Relaxed structures: amorphous Sn69In11Zn11Si9 oxide

A learned potential made each cell by melting and quenching, and DFT then relaxed it at 0 K.

A cell of the glass, with its volume free (In4O64Si3Sn24Zn4), relaxed in r2SCAN+rVV10:
99
Lattice="10.7352 0 0 0 10.7352 0 0 0 10.7352" pbc="T T T"
O 4.504 0.04 0.173
O 2.22 2.954 0.311
Sn 8.802 9.448 0.276
O 5.529 5.278 0.566
Sn 2.727 9.326 0.687
Sn 3.787 4.148 0.815
O 9.671 5.158 0.909
Zn 8.499 1.742 1.019
O 10.494 2.106 1.048
Sn 0.668 3.962 1.038
Zn 10.651 7.072 1.065
O 1.925 0.352 1.236
O 7.58 0.086 1.276
O 1.673 7.828 1.463
O 6.098 8.362 1.591
O 8.924 8.011 1.71
Sn 5.691 10.325 1.668
O 2.112 5.118 1.818
O 10.108 10.026 1.792
O 7.754 2.99 2.331
O 3.907 9.596 2.426
In 0.557 0.863 2.741
O 4.596 3.867 2.719
Sn 8.751 4.651 2.819
O 7.219 5.869 2.814
O 10.662 4.205 3.029
O 3.904 6.862 2.958
Zn 7.369 7.856 2.961
Si 10.03 8.803 3.001
O 5.542 1.026 3.084
Sn 1.889 6.675 3.157
O 10.636 7.21 3.196
O 2.041 2.289 3.266
Sn 5.316 5.586 3.419
O 0.453 9.79 3.832
Sn 6.944 2.235 3.985
O 8.745 8.771 4.067
In 3.78 1.593 4.217
Sn 4.105 8.637 4.233
O 5.911 7.631 4.302
O 10.34 1.914 4.371
O 8.029 0.778 4.642
Sn 1.126 3.512 4.588
O 2.228 8.111 4.568
O 8.124 4.004 4.731
O 1.878 5.426 4.712
O 3.405 10.418 4.981
O 5.468 2.572 5.207
Si 9.402 1.118 5.464
O 5.202 5.357 5.455
Sn 1.429 9.773 5.625
O 2.899 3.079 5.65
O 8.001 6.547 6.03
O 9.924 10.431 6.027
O 1.368 1.037 6.128
O 0.098 4.257 6.12
Sn 8.962 8.569 6.052
O 4.229 7.936 6.221
O 0.192 8.071 6.218
Zn 1.034 6.21 6.327
Sn 6.05 7.059 6.343
O 6.941 8.987 6.338
Sn 8.949 4.741 6.47
Sn 4.611 3.767 6.602
O 9.004 2.115 6.69
O 2.069 9.364 7.514
Sn 2.06 2.148 7.573
O 4.206 2.063 7.559
O 10.016 6.197 7.657
O 2.437 4.137 7.904
O 5.942 4.475 7.881
O 8.953 9.037 8.021
O 2.025 6.731 8.147
Sn 3.724 8.407 8.122
Sn 6.972 9.715 8.199
O 4.948 10.083 8.215
O 8.679 4.061 8.325
O 5.576 7.382 8.315
In 0.335 8.419 8.44
O 7.018 0.96 8.562
Sn 8.876 1.948 8.681
O 0.248 2.13 8.788
Si 2.122 5.307 9.008
O 2.612 1.035 9.164
Sn 4.693 1.117 9.245
Sn 9.44 5.697 9.492
Sn 6.502 4.192 9.795
O 0.688 5.03 9.831
O 7.513 5.951 9.869
O 9.519 0.353 9.968
O 3.336 5.399 10.024
O 7.123 8.965 10.02
O 1.158 9.596 10.031
O 9.965 7.626 10.074
O 3.826 8.205 10.145
Sn 0.909 0.903 10.306
O 5.04 2.845 10.32
O 7.968 2.868 10.286
In 5.815 7.273 10.517

A cell of the glass, with its volume free (In4O64Si3Sn24Zn4), relaxed in r2SCAN+rVV10:
99
Lattice="10.8224 0 0 0 10.8224 0 0 0 10.8224" pbc="T T T"
Sn 5.149 3.511 0.093
O 9.54 3.073 0.244
Sn 9.437 5.192 0.151
Sn 5.673 6.995 0.175
O 6.234 5.1 0.712
Sn 2.154 1.128 0.84
Sn 1.965 4.956 0.835
O 9.561 7.294 0.77
O 1.906 6.958 0.958
O 1.665 3.011 1.213
O 8.789 10.238 1.277
O 5.656 10.675 1.29
O 0.044 4.902 1.513
O 4.392 7.643 1.491
O 0.665 9.018 1.504
O 0.303 0.99 1.88
O 8.392 5.248 1.896
Sn 10.496 2.939 2.057
O 5.33 2.958 2.103
O 6.935 7.651 2.158
O 3.144 0.514 2.39
In 7.177 9.793 2.493
Sn 6.899 4.16 2.694
Sn 5.007 1.039 2.828
Sn 8.824 6.994 2.837
Sn 10.353 10.16 2.795
O 2.338 5.277 2.851
Sn 1.545 7.544 2.881
O 8.67 2.901 2.955
O 6.945 0.926 3.265
Sn 5.105 7.504 3.335
O 5.577 5.49 3.529
O 10.697 6.652 3.603
O 8.896 8.875 3.558
O 0.396 3.608 3.856
O 5.626 9.472 3.943
O 3.182 7.535 4.031
O 0.998 9.219 3.992
O 2.974 3.07 4.101
Si 1.907 4.274 4.05
O 9.628 0.433 4.372
O 8.229 5.803 4.437
Sn 8.111 1.808 4.612
O 6.726 3.428 4.675
O 4.563 1.161 4.858
O 1.903 0.799 4.984
In 10.092 5.047 5.065
Si 3.101 1.859 5.176
O 5.881 7.348 5.27
O 1.641 5.105 5.429
Sn 6.312 5.35 5.46
Sn 1.844 9.81 5.715
Zn 3.02 6.538 5.829
Sn 6.489 9.175 5.829
O 9.28 2.981 5.852
O 7.293 0.391 5.952
Zn 9.402 10.149 6.054
O 4.505 5.311 6.431
O 3.041 8.426 6.486
O 3.178 2.49 6.635
O 8.222 8.64 6.64
Zn 5.539 0.9 6.68
O 0.239 9.346 6.789
O 10.296 5.877 6.962
O 7.338 5.494 7.1
O 10.149 0.835 7.313
Si 9.719 2.399 7.322
O 5.255 9.727 7.252
O 2.434 10.764 7.627
O 2.387 6.319 7.845
In 8.68 6.941 7.833
O 0.172 3.196 7.88
Sn 0.941 4.99 8.004
O 8.412 2.521 8.297
O 4.959 1.383 8.398
Zn 7.333 4.11 8.45
Sn 4.031 5.295 8.414
Sn 3.661 8.911 8.36
Sn 3.003 1.854 8.501
Sn 0.545 10.407 8.52
O 2.563 3.84 8.76
O 5.489 4.091 8.985
O 4.602 7.132 9.167
O 9.871 8.182 9.152
O 8.497 5.4 9.331
O 1.683 8.862 9.338
O 7.376 10.617 9.603
O 1.537 1.066 9.743
O 0.532 5.681 9.919
O 9.992 10.666 9.929
O 7.137 7.854 10
O 4.154 9.868 9.982
In 8.596 1.484 10.139
Sn 5.543 0.428 10.159
Sn 8.572 9.173 10.369
O 3.872 1.882 10.646
O 6.623 2.144 10.628
Sn 0.545 7.793 10.581
O 3.721 4.987 10.774

A cell of the glass, with its volume free (In4O66Si3Sn25Zn4), relaxed in r2SCAN+rVV10:
102
Lattice="10.8974 0 0 0 10.8974 0 0 0 10.8974" pbc="T T T"
O 8.33 2.911 0.008
Sn 0.656 8.894 0.201
Sn 6.573 4.014 0.345
O 0.248 4.077 0.677
Zn 8.393 8.32 0.757
O 6.525 0.806 1.015
Sn 8.58 1.092 1.036
O 2.224 1.642 0.974
Sn 10.547 5.963 1.203
O 6.668 7.667 1.183
Sn 3.181 10.645 1.169
Sn 2.991 5.518 1.273
O 4.614 9.247 1.32
O 10.17 8.059 1.421
O 5.076 3.09 1.464
O 10.463 1.117 1.597
O 7.511 4.975 1.739
O 8.403 10.058 1.726
O 1.691 9.384 1.947
O 1.484 6.616 2.014
Sn 0.831 2.603 2.092
Zn 6.424 9.332 2.244
O 4.629 5.901 2.263
O 2.347 3.965 2.636
Sn 5.712 1.562 2.737
O 7.797 1.914 2.804
O 3.917 0.447 2.906
O 9.74 6.034 3.022
O 10.405 3.469 3.367
Sn 7.709 5.909 3.408
In 9.27 9.291 3.39
O 7.679 7.966 3.588
Sn 1.732 8.161 3.617
O 6.206 10.584 3.672
Si 4.542 6.353 3.825
O 3.8 7.843 3.796
O 1.663 1.781 3.926
O 0.174 9.397 4.229
O 4.99 2.541 4.348
Sn 8.852 2.631 4.322
Sn 3.011 3.339 4.53
O 7.503 4.15 4.466
O 6.013 6.392 4.485
Sn 4.473 9.929 4.463
In 10.7 5.174 4.748
O 3.646 5.313 4.682
O 2.501 9.747 4.765
O 9.871 0.855 4.855
O 1.162 6.782 4.919
Sn 1.006 0.225 4.983
O 8.365 9.704 5.251
O 8.666 6.34 5.403
O 7.579 1.471 5.682
O 1.427 4.169 5.741
Sn 7.303 7.905 5.771
O 5.404 8.644 5.841
Si 8.678 0.26 5.913
O 9.603 3.704 5.938
O 4.579 0.174 6.082
Zn 2.403 5.905 6.18
Sn 5.361 2.018 6.371
O 3.465 2.796 6.419
Sn 7.879 4.638 6.471
O 1.239 0.823 6.821
O 6.138 3.753 6.994
O 9.367 0.112 7.34
O 6.955 6.341 7.283
In 1.388 2.98 7.538
O 7.344 9.117 7.472
O 3.541 5.738 7.705
Sn 5.325 9.692 7.662
O 1.388 7.342 7.831
O 5.979 0.817 7.95
O 3.298 9.394 7.979
Zn 5.321 5.185 8.119
O 9.72 7.118 8.169
O 8.482 4.469 8.426
In 1.879 0.035 8.628
O 0.412 4.955 8.632
Si 0.248 6.569 8.7
Sn 3.181 7.437 8.687
O 5.176 7.677 8.701
Sn 8.813 9.783 8.769
O 2.665 1.983 8.909
O 10.812 2.285 8.886
Sn 8.031 6.369 9.079
O 10.68 9.789 9.536
O 5.815 9.813 9.681
O 5.579 2.878 9.814
Sn 9.919 3.761 9.756
O 8.046 8.234 9.827
Sn 6.155 0.88 9.938
O 6.304 5.576 9.937
O 8.184 0.369 9.986
O 0.638 6.998 10.3
O 2.238 9.86 10.396
O 4.238 0.714 10.636
Sn 3.581 2.583 10.601
O 3.119 4.475 10.553
O 9.244 5.616 10.601
O 3.471 7.14 10.711
Sn 5.33 8.097 10.707

A cell of the glass, with its volume free (In4O64Si3Sn24Zn4), relaxed in r2SCAN+rVV10:
99
Lattice="10.7581 0 0 0 10.7581 0 0 0 10.7581" pbc="T T T"
O 3.204 9.52 0.12
O 1.483 7.135 0.423
O 5.096 1.207 0.708
O 9.263 3.936 0.724
Sn 0.381 2.917 0.918
O 1.923 1.627 1.322
In 7.278 9.139 1.261
O 0.514 9.349 1.314
Sn 8.304 5.693 1.367
O 9.725 7.16 1.514
O 0.947 4.903 1.611
Sn 2.413 8.569 1.682
Sn 5.218 6.493 1.818
O 7.405 2.112 1.943
O 6.431 4.767 1.87
Si 5.947 1.259 2.064
O 7.038 7.252 2.08
O 4.124 7.955 2.383
O 6.328 10.54 2.606
O 10.537 2.157 2.652
O 8.662 9.598 2.724
Sn 1.369 0.793 3.033
Sn 10.272 8.54 3.047
O 8.972 4.873 3.086
O 2.792 10.092 3.108
O 5.052 2.102 3.185
O 4.373 5.355 3.285
O 1.385 7.52 3.261
Sn 5.78 3.912 3.547
Sn 0.344 5.568 3.536
Sn 8.962 2.849 3.71
O 0.363 10.128 3.961
O 9.781 6.965 4.25
O 2.001 2.064 4.439
Sn 7.678 10.261 4.357
O 8.968 1.077 4.517
O 1.907 4.91 4.639
O 7.37 3.665 4.764
O 10.336 3.945 4.793
O 6.594 8.672 4.789
Zn 3.844 1.93 4.936
In 2.315 8.929 4.923
Zn 8.297 5.824 5.024
Sn 3.697 5.708 5.178
O 6.523 0.85 5.27
O 4.656 3.774 5.295
O 3.98 7.666 5.51
O 9.236 9.367 5.482
O 6.363 5.978 5.65
Zn 10.406 0.19 5.71
Sn 1.112 3.283 5.915
O 0.984 7.701 6.1
O 4.187 0.428 6.16
O 1.573 10.413 6.201
Sn 6.12 7.854 6.471
Si 5.752 0.586 6.628
O 10.703 1.832 6.699
In 6.281 3.937 6.715
O 9.496 6.069 6.68
Sn 9.857 8.048 6.823
O 2.999 5.514 7.002
O 2.693 2.547 7.068
O 6.193 9.99 7.432
O 5.946 1.953 7.526
Sn 2.721 0.317 7.627
O 0.712 4.342 7.629
O 7.964 8.133 7.675
In 2.009 7.174 7.842
O 7.55 4.947 7.994
O 9.338 10.608 7.981
O 3.085 8.943 8.054
O 4.922 4.403 8.304
Sn 9.595 4.915 8.325
O 5.375 7.332 8.262
Sn 2.851 4.042 8.502
Sn 10.391 1.386 8.633
O 0.171 8.166 8.608
O 9.159 3.004 8.804
Sn 7.743 9.813 8.872
O 4.274 0.256 9.004
O 1.461 0.751 9.117
Sn 6.142 5.595 9.37
O 2.411 5.786 9.472
Sn 4.472 8.847 9.476
Sn 5.388 1.952 9.558
O 7.248 0.918 9.757
O 3.552 2.675 9.803
O 10.467 5.919 9.927
O 6.52 3.51 10.193
O 1.23 3.876 10.188
O 6.259 9.201 10.202
O 7.789 6.202 10.297
O 8.816 9.207 10.498
O 4.844 6.55 10.641
Sn 10.46 8.076 10.575
Zn 2.943 0.803 10.67
O 10.008 1.476 10.689
Sn 8.183 2.479 10.665
Si 1.208 5.53 10.662

A cell of the glass, with its volume free (In4O65Si4Sn24Zn3), relaxed in r2SCAN+rVV10:
100
Lattice="10.9081 0 0 0 10.9081 0 0 0 10.9081" pbc="T T T"
O 6.375 7.067 0.003
O 3.294 1.203 0.089
Sn 8.731 2.744 0.089
O 8.978 6.406 0.052
O 8.791 9.079 0.348
O 9.075 0.807 0.431
O 3.592 9.2 0.463
O 0.372 8.668 0.879
O 10.522 3.201 1.014
O 0.937 0.225 1.095
Sn 7.288 5.523 1.068
O 2.173 4.623 1.227
Sn 4.053 4.02 1.346
Sn 4.738 7.523 1.351
Sn 9.727 7.612 1.587
In 7.521 10.503 1.565
O 10.837 5.868 1.807
O 8.158 3.784 1.888
O 5.438 5.433 1.853
O 5.938 9.098 1.858
Sn 2.039 9.491 1.855
O 5.056 2.515 2.111
O 2.659 7.554 2.123
O 7.913 6.876 2.414
Zn 10.659 0.585 2.681
Sn 9.968 3.96 2.828
Sn 1.764 5.917 2.883
O 8.943 10.72 3.038
O 3.613 10.025 3.222
O 3.434 4.883 3.402
O 6.277 0.207 3.469
O 4.942 7.401 3.485
O 9.862 7.991 3.552
O 1.032 10.116 3.568
O 2.463 1.854 3.68
O 10.334 2.184 3.825
O 0.776 4.383 3.769
Sn 5.447 9.307 3.901
Sn 5.404 1.976 3.966
O 8.935 5.012 4.23
Sn 8.22 7.144 4.417
O 7.405 2.162 4.592
Sn 4.796 5.725 4.566
O 1.334 6.897 4.603
O 7.303 8.921 4.647
Sn 2.637 0.112 4.696
Sn 1.122 2.708 4.835
O 5.458 3.82 4.894
In 8.153 0.062 4.97
In 0.284 8.65 5.029
Sn 7.485 4.036 5.228
O 6.723 6.003 5.202
O 4.381 0.979 5.367
O 4.815 9.229 5.905
O 9.99 10.14 5.945
O 3.613 6.338 6.034
O 2.096 9.525 5.973
O 1.426 1.086 6.07
O 9.307 7.271 6.117
Zn 1.506 5.765 6.179
O 1.288 3.873 6.424
Sn 3.343 8.175 6.747
Zn 5.135 0.073 6.918
O 7.064 0.388 6.871
O 8.447 4.119 6.911
O 9.979 1.994 7.024
Sn 0.017 0.284 7.348
O 1.344 7.524 7.277
Si 9.391 6.559 7.549
O 10.607 5.506 7.576
O 3.653 2.832 7.9
Sn 10.786 3.544 7.887
O 5.705 4.445 8.019
O 7.983 6.264 8.365
O 3.305 5.398 8.543
O 4.068 0.164 8.555
Sn 7.53 4.162 8.639
Si 4.283 4.103 8.698
O 9.976 7.687 8.657
Si 0.71 7.854 8.745
O 3.642 8.008 8.71
O 7.04 9.147 8.734
Sn 7.591 0.168 8.787
O 9.539 10.605 8.84
O 0.876 0.956 9.047
O 7.75 2.128 9.203
O 0.932 9.372 9.187
Sn 2.624 1.876 9.271
O 1.314 3.538 9.335
O 9.563 3.971 9.511
Si 3.13 6.68 9.503
O 1.436 6.749 9.766
Sn 7.896 7.8 9.838
O 4.261 3.628 10.271
Sn 4.516 10.671 10.444
O 6.447 0.147 10.638
O 7.119 4.12 10.577
Sn 10.646 10.401 10.563
In 0.54 4.776 10.834
O 3.828 6.398 10.894

A cell of the glass, with its volume free (In4O66Si3Sn25Zn4), relaxed in r2SCAN+rVV10:
102
Lattice="10.8153 0 0 0 10.8153 0 0 0 10.8153" pbc="T T T"
O 1.462 2.853 0.116
O 3.937 4.001 0.183
O 7.269 5.039 0.27
O 5.658 7.422 0.267
Sn 2.22 7.959 0.532
O 1.855 10.009 0.495
O 6.204 2.478 0.583
O 4.062 1.095 0.801
O 9.707 6.349 0.802
Sn 2.179 4.611 0.961
O 6.572 10.24 1.23
Sn 10.707 2.292 1.345
O 9.203 8.783 1.285
O 8.767 2.842 1.51
O 2.954 6.408 1.676
Sn 4.648 2.873 1.781
Si 10.079 7.532 1.824
O 3.746 9.067 1.793
O 0.823 8.01 1.929
O 0.45 4.239 2
Sn 5.615 8.545 1.954
Sn 2.881 0.103 2.059
O 9.897 0.54 2.144
In 6.928 5.513 2.188
O 1.405 1.475 2.464
Sn 8.36 10.115 2.48
O 3.253 4.077 2.722
O 6.159 3.659 2.932
O 5.413 6.706 3.005
O 7.282 8.466 3.1
O 4.005 1.565 3.278
O 10.05 6.865 3.349
O 8.455 4.85 3.438
Sn 7.981 2.837 3.485
Sn 3.481 6.003 3.606
O 7.511 0.83 3.671
Sn 10.474 4.859 3.724
Sn 0.258 0.467 3.828
O 10.1 2.66 3.82
O 9.943 9.519 3.948
O 2.07 10.24 3.877
Zn 0.896 7.788 4.122
O 2.872 7.801 4.317
O 5.219 9.852 4.33
O 1.45 5.638 4.474
Sn 3.651 2.614 4.981
O 4.143 4.798 5.072
In 6.883 7.943 5.098
Sn 3.483 9.462 5.27
Sn 6.381 0.369 5.399
O 5.584 2.222 5.362
O 1.82 3.056 5.497
O 8.084 3.096 5.492
O 10.498 0.543 5.7
O 10.322 4.552 5.836
O 5.055 7.506 5.829
O 8.783 7.523 5.829
O 7.738 9.791 5.794
Zn 9.92 2.46 5.908
O 3.373 0.73 5.993
Sn 9.737 9.38 6.016
O 0.657 8.335 6.089
Sn 1.49 4.773 6.491
O 6.841 5.342 6.558
Sn 4.832 5.783 6.799
In 8.955 5.787 6.843
Sn 6.633 3.234 6.884
O 5.335 10.198 7.021
O 7.207 1.281 7.109
O 2.829 6.237 7.064
O 4.69 3.79 7.3
O 2.907 9.264 7.267
O 9.879 2.166 7.833
O 0.339 6.079 7.814
Sn 1.649 7.729 7.777
Sn 3.562 0.361 7.982
O 9.968 10.007 7.998
O 1.926 3.74 8.227
Sn 8.618 0.619 8.354
O 5.734 7.899 8.43
Si 5.963 9.49 8.359
O 1.749 0.79 8.703
O 7.354 3.768 8.679
O 8.701 6.412 8.794
O 7.432 9.842 8.79
O 4.712 1.699 8.941
O 5.017 5.725 9.013
Sn 0.603 2.531 9.097
Zn 3.97 3.562 9.119
Zn 7.006 5.663 9.272
O 0.767 8.215 9.533
O 4.87 10.033 9.501
Si 4.882 7.226 9.679
O 3.344 7.719 9.683
Sn 10.358 5.916 9.809
In 0.479 10.251 9.77
O 7.735 1.269 9.991
O 9.951 3.909 9.958
O 10.361 1.197 10.322
Sn 5.782 0.722 10.546
Sn 7.953 3.234 10.533
O 1.433 5.952 10.487
